Relaxed structures from a DFT study of the (11-24)[1-100] symmetric tilt grain boundary in hcp Ru

They can include metastable forms and reference structures, such as a clean host or a free molecule. Learned potentials proposed many of the starting structures, and made any amorphous part.

One form of the boundary (Ru60), relaxed in r2SCAN:
60
Lattice="4.6836 0 0 0 6.8859 0 0 0 25.7668" pbc="T T T"
Ru 2.737 2.246 0.01
Ru 4.289 5.689 0.01
Ru 0.383 3.317 0.825
Ru 1.958 6.76 0.825
Ru 4.295 0.931 1.68
Ru 2.73 4.374 1.68
Ru 1.912 1.996 2.456
Ru 0.43 5.439 2.456
Ru 4.324 3.053 3.401
Ru 2.702 6.496 3.401
Ru 0.409 0.718 4.235
Ru 1.933 4.161 4.235
Ru 2.734 1.736 4.853
Ru 4.291 5.179 4.853
Ru 0.397 2.728 6.015
Ru 1.945 6.171 6.015
Ru 2.734 1.736 7.177
Ru 4.291 5.179 7.177
Ru 0.409 0.718 7.795
Ru 1.933 4.161 7.795
Ru 4.324 3.053 8.629
Ru 2.702 6.496 8.629
Ru 1.912 1.996 9.575
Ru 0.43 5.439 9.575
Ru 4.295 0.931 10.351
Ru 2.73 4.374 10.351
Ru 0.383 3.317 11.205
Ru 1.958 6.76 11.205
Ru 2.737 2.246 12.02
Ru 4.289 5.689 12.02
Ru 0.395 1.197 12.894
Ru 1.947 4.64 12.894
Ru 2.725 0.126 13.709
Ru 4.3 3.569 13.709
Ru 1.953 2.512 14.563
Ru 0.389 5.955 14.563
Ru 4.254 1.447 15.339
Ru 2.772 4.89 15.339
Ru 1.982 0.39 16.284
Ru 0.36 3.833 16.284
Ru 2.751 2.725 17.119
Ru 4.275 6.168 17.119
Ru 0.392 1.707 17.736
Ru 1.95 5.15 17.736
Ru 2.739 0.715 18.899
Ru 4.286 4.158 18.899
Ru 0.392 1.707 20.061
Ru 1.95 5.15 20.061
Ru 2.751 2.725 20.678
Ru 4.275 6.168 20.678
Ru 1.982 0.39 21.513
Ru 0.36 3.833 21.513
Ru 4.254 1.447 22.458
Ru 2.772 4.89 22.458
Ru 1.953 2.512 23.234
Ru 0.389 5.955 23.234
Ru 2.725 0.126 24.088
Ru 4.3 3.569 24.088
Ru 0.395 1.197 24.903
Ru 1.947 4.64 24.903

One form of the boundary (Ru60), relaxed in r2SCAN:
60
Lattice="4.6836 0 0 0 6.8859 0 0 0 25.6304" pbc="T T T"
Ru 3.059 0.525 0.011
Ru 1.508 3.967 0.008
Ru 0.721 1.593 0.822
Ru 3.842 5.038 0.819
Ru 3.074 2.652 1.671
Ru 1.493 6.097 1.68
Ru 3.877 0.272 2.5
Ru 0.682 3.72 2.478
Ru 1.485 1.342 3.346
Ru 3.101 4.778 3.348
Ru 3.84 2.43 4.269
Ru 0.717 5.894 4.287
Ru 1.528 3.452 4.821
Ru 3.035 6.855 4.855
Ru 1.171 1.184 5.981
Ru 3.513 4.551 5.981
Ru 0.814 3.452 7.142
Ru 3.99 6.855 7.108
Ru 3.186 2.43 7.693
Ru 1.625 5.894 7.676
Ru 0.856 1.342 8.616
Ru 3.925 4.778 8.614
Ru 3.148 0.272 9.462
Ru 1.66 3.72 9.484
Ru 3.951 2.652 10.291
Ru 0.849 6.097 10.282
Ru 1.621 1.593 11.14
Ru 3.184 5.038 11.143
Ru 3.966 0.525 11.951
Ru 0.834 3.967 11.954
Ru 3.176 2.919 12.823
Ru 1.624 6.361 12.826
Ru 0.842 1.848 13.635
Ru 3.962 5.293 13.637
Ru 3.191 0.789 14.496
Ru 1.609 4.234 14.486
Ru 4.002 3.165 15.293
Ru 0.806 6.614 15.315
Ru 1.583 2.107 16.163
Ru 3.198 5.544 16.161
Ru 3.967 0.992 17.102
Ru 0.844 4.456 17.084
Ru 3.156 3.434 17.636
Ru 1.649 0.031 17.67
Ru 1.171 2.335 18.796
Ru 3.513 5.702 18.796
Ru 0.693 0.031 19.923
Ru 3.87 3.434 19.957
Ru 3.059 0.992 20.491
Ru 1.498 4.456 20.508
Ru 0.759 2.107 21.43
Ru 3.827 5.544 21.431
Ru 3.024 3.165 22.3
Ru 1.535 6.614 22.278
Ru 3.834 0.789 23.097
Ru 0.733 4.234 23.107
Ru 1.5 1.848 23.958
Ru 3.063 5.293 23.955
Ru 3.849 2.919 24.77
Ru 0.717 6.361 24.766

One form of the boundary (Ru60), relaxed in r2SCAN:
60
Lattice="4.6836 0 0 0 6.8859 0 0 0 25.6312" pbc="T T T"
Ru 1.506 0.79 0.769
Ru 3.088 4.234 0.776
Ru 3.856 1.848 1.629
Ru 0.735 5.293 1.627
Ru 1.521 2.919 2.44
Ru 3.073 6.361 2.437
Ru 0.731 0.525 3.312
Ru 3.863 3.967 3.31
Ru 3.077 1.593 4.123
Ru 1.514 5.037 4.121
Ru 0.746 2.652 4.973
Ru 3.848 6.096 4.98
Ru 1.55 0.273 5.798
Ru 3.038 3.72 5.782
Ru 3.839 1.341 6.648
Ru 0.771 4.779 6.649
Ru 1.512 2.432 7.572
Ru 3.074 5.891 7.586
Ru 3.884 3.447 8.126
Ru 0.707 6.86 8.151
Ru 3.513 1.174 9.283
Ru 1.171 4.559 9.283
Ru 3.142 3.447 10.439
Ru 1.634 6.86 10.414
Ru 0.829 2.432 10.993
Ru 3.951 5.891 10.98
Ru 3.187 1.341 11.917
Ru 1.571 4.779 11.916
Ru 0.792 0.273 12.767
Ru 3.987 3.72 12.784
Ru 1.595 2.652 13.592
Ru 3.177 6.096 13.585
Ru 3.948 1.593 14.442
Ru 0.828 5.037 14.444
Ru 1.611 0.525 15.253
Ru 3.162 3.967 15.255
Ru 0.82 2.919 16.125
Ru 3.952 6.361 16.128
Ru 3.169 1.848 16.937
Ru 1.606 5.293 16.939
Ru 0.836 0.79 17.796
Ru 3.937 4.234 17.789
Ru 1.645 3.166 18.597
Ru 3.134 6.613 18.614
Ru 3.913 2.107 19.465
Ru 0.845 5.545 19.463
Ru 1.61 0.995 20.401
Ru 3.171 4.454 20.387
Ru 0.8 3.439 20.941
Ru 3.976 0.026 20.967
Ru 3.513 2.327 22.098
Ru 1.171 5.712 22.098
Ru 3.049 0.026 23.229
Ru 1.542 3.439 23.255
Ru 0.732 0.995 23.795
Ru 3.854 4.454 23.809
Ru 3.112 2.107 24.732
Ru 1.497 5.545 24.733
Ru 0.697 3.166 25.599
Ru 3.892 6.613 25.582

One form of the boundary (Ru120), relaxed in r2SCAN:
120
Lattice="4.6836 0 0 0 13.7719 0 0 0 25.8035" pbc="T T T"
Ru 4.275 1.114 0.015
Ru 2.722 11.439 0.018
Ru 0.394 5.62 0.845
Ru 1.917 9.061 0.802
Ru 1.947 2.168 0.869
Ru 0.382 12.495 0.884
Ru 4.291 3.261 1.692
Ru 2.722 6.694 1.681
Ru 4.302 10.118 1.715
Ru 2.723 13.554 1.702
Ru 0.379 0.848 2.537
Ru 1.957 4.307 2.526
Ru 0.383 7.767 2.527
Ru 1.934 11.188 2.561
Ru 2.72 8.816 3.216
Ru 2.768 1.929 3.325
Ru 4.268 5.38 3.32
Ru 4.246 12.221 3.345
Ru 0.363 2.959 4.221
Ru 1.976 6.391 4.218
Ru 1.991 13.34 4.238
Ru 0.394 9.714 4.4
Ru 4.278 0.65 5.098
Ru 2.76 4.08 5.082
Ru 2.787 11.03 5.164
Ru 2.829 8.466 5.572
Ru 1.942 1.679 5.722
Ru 0.387 5.041 5.691
Ru 0.455 12 5.709
Ru 0.474 7.563 6.081
Ru 4.295 2.717 6.855
Ru 2.753 6.183 6.886
Ru 2.743 13.075 6.881
Ru 4.352 9.826 7.062
Ru 1.948 8.708 7.9
Ru 0.407 5.236 8.037
Ru 1.96 1.8 8.054
Ru 0.399 12.178 8.059
Ru 4.282 0.789 8.689
Ru 2.762 4.209 8.694
Ru 4.307 7.662 8.683
Ru 2.732 11.127 8.707
Ru 0.378 3.123 9.502
Ru 1.982 6.585 9.492
Ru 1.991 13.468 9.533
Ru 0.4 10.028 9.556
Ru 4.28 5.518 10.431
Ru 2.752 8.958 10.391
Ru 2.779 2.072 10.457
Ru 4.27 12.401 10.473
Ru 0.401 1.003 11.247
Ru 1.961 4.459 11.22
Ru 0.4 7.89 11.223
Ru 1.958 11.339 11.247
Ru 4.327 3.391 12.081
Ru 2.734 6.845 12.054
Ru 4.296 10.272 12.085
Ru 2.732 13.724 12.098
Ru 1.961 2.332 12.92
Ru 0.403 5.763 12.895
Ru 1.951 9.212 12.886
Ru 0.408 12.658 12.917
Ru 2.767 4.711 13.704
Ru 4.29 8.152 13.747
Ru 4.301 1.277 13.785
Ru 2.736 11.604 13.771
Ru 1.96 0.218 14.604
Ru 0.382 3.654 14.617
Ru 1.962 7.078 14.583
Ru 0.392 10.511 14.594
Ru 4.3 6.005 15.429
Ru 2.726 9.465 15.428
Ru 4.304 12.924 15.439
Ru 2.75 2.584 15.463
Ru 1.963 4.956 16.117
Ru 0.437 1.551 16.246
Ru 0.416 8.392 16.222
Ru 1.915 11.843 16.227
Ru 2.692 0.432 17.139
Ru 2.708 7.381 17.119
Ru 4.32 10.813 17.123
Ru 4.29 4.057 17.302
Ru 1.924 9.692 17.984
Ru 0.405 13.122 18
Ru 1.897 2.742 18.066
Ru 1.854 5.306 18.473
Ru 4.228 1.772 18.611
Ru 4.297 8.731 18.592
Ru 2.742 12.093 18.624
Ru 4.21 6.209 18.982
Ru 1.941 0.697 19.783
Ru 1.93 7.589 19.788
Ru 0.388 11.055 19.757
Ru 0.332 3.946 19.963
Ru 2.736 5.063 20.801
Ru 4.277 8.536 20.939
Ru 4.285 1.594 20.961
Ru 2.723 11.972 20.955
Ru 1.951 2.645 21.609
Ru 0.377 6.11 21.585
Ru 1.922 9.563 21.596
Ru 0.402 12.983 21.591
Ru 2.692 0.304 22.434
Ru 2.702 7.187 22.394
Ru 4.305 10.649 22.404
Ru 4.284 3.744 22.458
Ru 1.932 4.814 23.292
Ru 0.403 8.254 23.333
Ru 0.413 1.371 23.375
Ru 1.905 11.699 23.359
Ru 2.726 2.433 24.149
Ru 4.284 5.882 24.124
Ru 2.723 9.312 24.122
Ru 4.283 12.768 24.148
Ru 1.952 0.048 24.999
Ru 0.388 3.5 24.986
Ru 1.95 6.927 24.956
Ru 0.357 10.381 24.982
Ru 2.732 4.56 25.788
Ru 4.281 8.009 25.797

One form of the boundary (Ru60), relaxed in r2SCAN:
60
Lattice="4.6836 0 0 0 6.8859 0 0 0 25.8651" pbc="T T T"
Ru 4.291 1.053 0.038
Ru 2.737 4.508 0.033
Ru 0.405 5.567 0.841
Ru 1.943 2.121 0.88
Ru 4.284 3.182 1.708
Ru 2.715 6.642 1.759
Ru 1.956 4.262 2.531
Ru 0.391 0.808 2.563
Ru 4.287 5.334 3.283
Ru 2.741 1.873 3.366
Ru 0.349 2.939 4.202
Ru 1.971 6.069 4.459
Ru 4.193 0.586 5.105
Ru 1.827 1.469 5.668
Ru 4.169 4.912 5.665
Ru 1.851 4.029 6.228
Ru 4.313 2.626 6.874
Ru 2.691 6.382 7.131
Ru 0.399 5.316 7.967
Ru 1.945 1.891 8.05
Ru 4.297 0.819 8.802
Ru 2.733 4.251 8.77
Ru 0.373 3.199 9.574
Ru 1.942 6.625 9.625
Ru 2.747 2.124 10.492
Ru 4.285 5.564 10.453
Ru 0.395 1.065 11.3
Ru 1.949 4.496 11.294
Ru 4.304 3.452 12.126
Ru 2.722 6.877 12.139
Ru 1.947 2.378 12.965
Ru 0.392 5.833 12.971
Ru 4.279 1.319 13.774
Ru 2.741 4.765 13.812
Ru 0.4 3.704 14.641
Ru 1.968 0.244 14.692
Ru 2.728 2.624 15.464
Ru 4.293 6.077 15.495
Ru 0.397 1.552 16.215
Ru 1.943 5.013 16.298
Ru 4.335 3.947 17.135
Ru 2.713 0.817 17.391
Ru 0.491 6.3 18.037
Ru 0.515 1.974 18.598
Ru 2.856 5.417 18.6
Ru 2.833 2.857 19.161
Ru 0.371 4.26 19.807
Ru 1.993 0.504 20.063
Ru 4.284 1.57 20.9
Ru 2.739 4.995 20.983
Ru 1.951 2.635 21.703
Ru 0.386 6.066 21.734
Ru 4.31 3.687 22.506
Ru 2.742 0.261 22.557
Ru 0.399 1.322 23.386
Ru 1.937 4.762 23.424
Ru 2.734 2.39 24.227
Ru 4.289 5.821 24.233
Ru 1.962 0.009 25.072
Ru 0.38 3.434 25.058

The boundary's supercell (Ru120), relaxed in r2SCAN:
120
Lattice="4.6836 -6.8859 0 4.6836 6.8859 0 0 0 25.7668" pbc="T T T"
Ru 4.286 -1.198 0.009
Ru 2.735 2.245 0.009
Ru 7.419 2.245 0.009
Ru 4.286 5.688 0.009
Ru 5.065 -3.57 0.826
Ru 1.957 -0.127 0.826
Ru 6.641 -0.127 0.825
Ru 5.065 3.316 0.826
Ru 4.293 -5.954 1.681
Ru 2.729 -2.511 1.681
Ru 7.412 -2.511 1.681
Ru 4.292 0.932 1.681
Ru 5.111 -1.449 2.455
Ru 1.911 1.994 2.455
Ru 6.594 1.994 2.455
Ru 5.111 5.437 2.455
Ru 4.323 -3.834 3.4
Ru 2.699 -0.391 3.401
Ru 7.383 -0.391 3.401
Ru 4.323 3.052 3.4
Ru 5.09 -6.17 4.236
Ru 1.933 -2.727 4.236
Ru 6.617 -2.727 4.236
Ru 5.09 0.716 4.236
Ru 4.291 -1.71 4.854
Ru 2.733 1.734 4.854
Ru 7.416 1.734 4.854
Ru 4.29 5.176 4.854
Ru 5.078 -4.155 6.015
Ru 1.949 -0.713 6.017
Ru 6.632 -0.713 6.016
Ru 5.077 2.731 6.014
Ru 4.294 -1.709 7.177
Ru 2.736 1.733 7.177
Ru 7.42 1.733 7.177
Ru 4.294 5.177 7.177
Ru 5.093 -6.17 7.794
Ru 1.936 -2.727 7.795
Ru 6.62 -2.727 7.795
Ru 5.093 0.716 7.794
Ru 4.328 -3.834 8.63
Ru 2.703 -0.392 8.631
Ru 7.387 -0.391 8.631
Ru 4.328 3.052 8.63
Ru 5.115 -1.449 9.576
Ru 1.915 1.994 9.576
Ru 6.599 1.994 9.576
Ru 5.115 5.437 9.576
Ru 4.297 -5.954 10.35
Ru 2.733 -2.511 10.35
Ru 7.417 -2.511 10.35
Ru 4.297 0.932 10.349
Ru 5.069 -3.57 11.205
Ru 1.961 -0.127 11.205
Ru 6.645 -0.127 11.205
Ru 5.069 3.316 11.205
Ru 4.291 -1.198 12.022
Ru 2.739 2.245 12.022
Ru 7.423 2.245 12.022
Ru 4.29 5.688 12.022
Ru 5.081 -5.688 12.892
Ru 1.948 -2.245 12.892
Ru 6.632 -2.245 12.892
Ru 5.081 1.198 12.892
Ru 4.303 -3.316 13.709
Ru 2.727 0.127 13.709
Ru 7.41 0.127 13.709
Ru 4.303 3.57 13.709
Ru 5.075 -0.932 14.565
Ru 1.955 2.511 14.565
Ru 6.639 2.511 14.565
Ru 5.075 5.954 14.565
Ru 4.256 -5.437 15.338
Ru 2.773 -1.994 15.338
Ru 7.456 -1.994 15.338
Ru 4.256 1.449 15.338
Ru 5.044 -3.052 16.283
Ru 1.985 0.391 16.284
Ru 6.669 0.391 16.285
Ru 5.044 3.834 16.283
Ru 4.277 -0.716 17.12
Ru 2.75 2.727 17.12
Ru 7.434 2.727 17.12
Ru 4.277 6.17 17.119
Ru 5.077 -5.176 17.737
Ru 1.951 -1.734 17.738
Ru 6.635 -1.734 17.737
Ru 5.076 1.71 17.737
Ru 4.29 -2.731 18.898
Ru 2.735 0.713 18.899
Ru 7.418 0.713 18.9
Ru 4.289 4.155 18.898
Ru 5.073 -5.177 20.061
Ru 1.948 -1.733 20.061
Ru 6.631 -1.733 20.06
Ru 5.074 1.709 20.06
Ru 4.274 -0.716 20.677
Ru 2.747 2.727 20.678
Ru 7.431 2.727 20.679
Ru 4.274 6.17 20.677
Ru 5.04 -3.052 21.513
Ru 1.981 0.391 21.514
Ru 6.664 0.392 21.515
Ru 5.04 3.834 21.513
Ru 4.252 -5.437 22.46
Ru 2.769 -1.994 22.459
Ru 7.452 -1.994 22.459
Ru 4.252 1.449 22.459
Ru 5.07 -0.932 23.233
Ru 1.95 2.511 23.233
Ru 6.634 2.511 23.233
Ru 5.07 5.954 23.233
Ru 4.298 -3.316 24.089
Ru 2.723 0.127 24.088
Ru 7.406 0.127 24.088
Ru 4.298 3.57 24.089
Ru 5.077 -5.688 24.906
Ru 1.944 -2.245 24.905
Ru 6.628 -2.245 24.905
Ru 5.077 1.198 24.905

The cleaved cell (Ru60, net moment 0.1 μB), relaxed in r2SCAN:
60
Lattice="4.6836 0 0 0 6.8859 0 0 0 38.7668" pbc="T T F"
Ru 1.912 6.217 6.87
Ru 4.3 5.254 7.573
Ru 2.685 1.712 7.654
Ru 0.347 0.707 8.35
Ru 1.94 4.135 8.351
Ru 4.309 3.09 9.134
Ru 2.736 6.49 9.212
Ru 1.916 2 10.033
Ru 0.376 5.451 10.002
Ru 4.287 0.944 10.859
Ru 2.715 4.363 10.855
Ru 0.37 3.321 11.684
Ru 1.931 6.739 11.697
Ru 2.715 2.246 12.519
Ru 4.274 5.696 12.517
Ru 0.386 1.203 13.381
Ru 1.926 4.64 13.375
Ru 2.71 0.128 14.207
Ru 4.285 3.575 14.198
Ru 1.94 2.512 15.048
Ru 0.374 5.958 15.048
Ru 4.242 1.452 15.831
Ru 2.753 4.891 15.825
Ru 1.973 0.387 16.763
Ru 0.348 3.826 16.766
Ru 2.737 2.726 17.609
Ru 4.27 6.165 17.605
Ru 0.383 1.702 18.222
Ru 1.941 5.152 18.219
Ru 2.74 0.713 19.383
Ru 4.29 4.156 19.384
Ru 0.406 1.709 20.547
Ru 1.964 5.145 20.545
Ru 2.76 2.722 21.161
Ru 4.293 6.169 21.158
Ru 1.998 0.383 22.001
Ru 0.374 3.83 22.004
Ru 4.277 1.448 22.942
Ru 2.788 4.895 22.936
Ru 1.972 2.515 23.719
Ru 0.407 5.955 23.719
Ru 2.745 0.132 24.569
Ru 4.32 3.571 24.56
Ru 0.421 1.197 25.392
Ru 1.961 4.646 25.386
Ru 2.756 2.253 26.249
Ru 4.315 5.689 26.248
Ru 0.416 3.296 27.07
Ru 1.977 6.764 27.082
Ru 4.315 0.92 27.912
Ru 2.743 4.387 27.908
Ru 0.431 5.443 28.734
Ru 1.97 2.008 28.765
Ru 4.294 3.047 29.555
Ru 2.721 6.533 29.633
Ru 0.406 0.692 30.416
Ru 1.999 4.15 30.417
Ru 4.345 5.155 31.113
Ru 2.73 1.811 31.193
Ru 0.435 2.774 31.897

The cleaved cell (Ru60, net moment 4.1 μB), relaxed in r2SCAN:
60
Lattice="4.6836 0 0 0 6.8859 0 0 0 38.7668" pbc="T T F"
Ru 2.747 1.729 7.229
Ru 4.283 5.171 7.229
Ru 0.378 0.687 8.001
Ru 1.969 4.13 8.001
Ru 4.314 3.085 8.722
Ru 2.716 6.528 8.722
Ru 1.942 2.014 9.598
Ru 0.404 5.457 9.598
Ru 4.296 0.942 10.435
Ru 2.734 4.385 10.435
Ru 0.39 3.317 11.278
Ru 1.957 6.76 11.278
Ru 2.735 2.255 12.095
Ru 4.295 5.698 12.095
Ru 0.404 1.198 12.95
Ru 1.943 4.641 12.95
Ru 2.73 0.134 13.785
Ru 4.3 3.577 13.785
Ru 1.956 2.522 14.631
Ru 0.39 5.965 14.631
Ru 4.259 1.456 15.408
Ru 2.771 4.899 15.408
Ru 1.983 0.387 16.345
Ru 0.363 3.83 16.345
Ru 2.748 2.728 17.184
Ru 4.282 6.171 17.184
Ru 0.395 1.71 17.802
Ru 1.951 5.153 17.802
Ru 2.741 0.715 18.965
Ru 4.289 4.158 18.965
Ru 0.393 1.706 20.127
Ru 1.954 5.149 20.127
Ru 2.751 2.725 20.743
Ru 4.279 6.168 20.743
Ru 1.986 0.39 21.579
Ru 0.361 3.833 21.579
Ru 4.26 1.446 22.523
Ru 2.77 4.889 22.523
Ru 1.957 2.509 23.301
Ru 0.389 5.952 23.301
Ru 2.727 0.126 24.153
Ru 4.303 3.569 24.153
Ru 0.401 1.206 24.963
Ru 1.946 4.648 24.963
Ru 2.736 2.242 25.836
Ru 4.294 5.685 25.836
Ru 0.395 3.305 26.66
Ru 1.952 6.748 26.66
Ru 4.302 0.931 27.493
Ru 2.728 4.374 27.493
Ru 1.95 2.004 28.323
Ru 0.396 5.447 28.323
Ru 4.289 3.056 29.174
Ru 2.741 6.499 29.174
Ru 0.377 0.698 30.036
Ru 1.969 4.141 30.036
Ru 2.717 1.744 30.769
Ru 4.313 5.187 30.769
Ru 0.398 2.783 31.538
Ru 1.949 6.226 31.538
